Relaxed point defects in Na2NiN (P-3m1)

Each is one defect in a periodic cell, named by the atoms that it adds and removes. Nearby atoms may have rearranged, and its site needn't be the most stable one. Unless it was free, the lattice is the bulk crystal's, which may come from another functional.

One N vacancy (N11Na24Ni12, net moment 2.3 μB), relaxed in r2SCAN:
47
Lattice="9.0538 0 -3.4654 -4.5269 7.8408 -3.4654 4.5269 7.8408 3.4654" pbc="T T T"
Ni 4.527 7.841 -6.865
Na 4.517 5.188 -4.694
Na 2.234 9.176 -4.694
Na 6.83 9.159 -4.694
Ni 6.79 3.92 -3.465
Ni 0 7.841 -3.465
Ni 4.527 7.841 -3.531
Ni 6.79 11.761 -3.465
Na 2.29 6.544 -2.289
Na 6.768 6.552 -2.289
Na 4.522 10.426 -2.289
Na 4.497 2.617 -2.236
Na 9.064 2.653 -2.237
Na -2.234 6.505 -2.237
Na 9.065 10.427 -2.236
Na 0.018 10.478 -2.236
Na 6.751 14.364 -2.237
N 4.527 7.841 -1.779
N 2.263 3.92 -1.733
N 6.782 3.946 -1.733
N 0.026 7.835 -1.733
N 9.054 7.841 -1.733
N 6.773 11.741 -1.733
N 2.263 11.761 -1.733
Na 2.236 1.297 -1.177
Na 0.03 5.223 -1.23
Na 4.531 5.245 -1.23
Na 9.042 5.255 -1.23
Na 2.277 9.135 -1.23
Na 6.772 9.142 -1.23
Na 11.339 9.129 -1.177
Na 4.509 13.044 -1.23
Na 0.005 13.096 -1.177
Ni 2.279 3.933 0.001
Ni 6.787 3.94 -0.001
Ni 0.019 7.834 -0.001
Ni 4.527 7.841 0
Ni 9.035 7.848 0.001
Ni 2.267 11.741 0.001
Ni 6.775 11.748 -0.001
Na 2.281 6.539 1.23
Na 6.777 6.547 1.23
Na 4.522 10.436 1.23
N 2.281 3.94 1.733
N 9.028 7.846 1.733
N 2.272 11.736 1.733
N 4.527 7.841 1.779

One Ni vacancy (N12Na24Ni11, net moment 1.9 μB), relaxed in r2SCAN:
47
Lattice="9.0538 0 -3.4654 -4.5269 7.8408 -3.4654 4.5269 7.8408 3.4654" pbc="T T T"
N 4.827 8.021 -5.187
N 6.79 11.75 -5.191
Na 2.152 9.081 -4.716
Na 4.402 5.286 -4.624
Na 6.85 9.21 -4.481
Ni 6.763 3.879 -3.458
Ni -0.112 7.844 -3.465
Ni 9.053 7.829 -3.459
Ni 4.582 7.908 -3.473
Ni 2.263 11.75 -3.46
Ni 6.865 11.809 -3.456
Na 7.722 14.897 -3.097
Na 2.273 6.588 -2.357
Na 6.747 6.514 -2.196
Na -0.03 10.406 -2.197
Na 4.556 10.516 -2.145
Na 9.062 10.494 -2.118
Na 4.069 2.351 -1.974
Na 8.995 2.61 -1.99
Na -2.284 6.5 -1.999
N 2.183 3.926 -1.728
N 6.764 3.895 -1.724
N -0.063 7.837 -1.729
N 4.526 7.829 -1.728
N 9.116 7.822 -1.724
N 6.869 11.731 -1.723
N 11.317 11.75 -1.727
N 2.288 11.764 -1.731
N 4.525 15.67 -1.727
Na 11.336 9.159 -1.452
Na 0.057 13.048 -1.463
Na 4.985 13.308 -1.48
Na 4.495 5.142 -1.309
Na -0.008 5.164 -1.336
Na 9.085 5.253 -1.257
Na 2.305 9.144 -1.257
Na 6.781 9.072 -1.099
Na 1.335 0.764 -0.359
Ni 2.187 3.849 0.004
Ni 4.472 7.751 0.017
Ni 9.163 7.814 0.012
Ni 6.789 11.749 0.007
Ni 2.289 11.779 0.003
Na 2.205 6.45 1.026
Na 4.648 10.372 1.169
Na 6.9 6.576 1.262
N 4.229 7.64 1.731
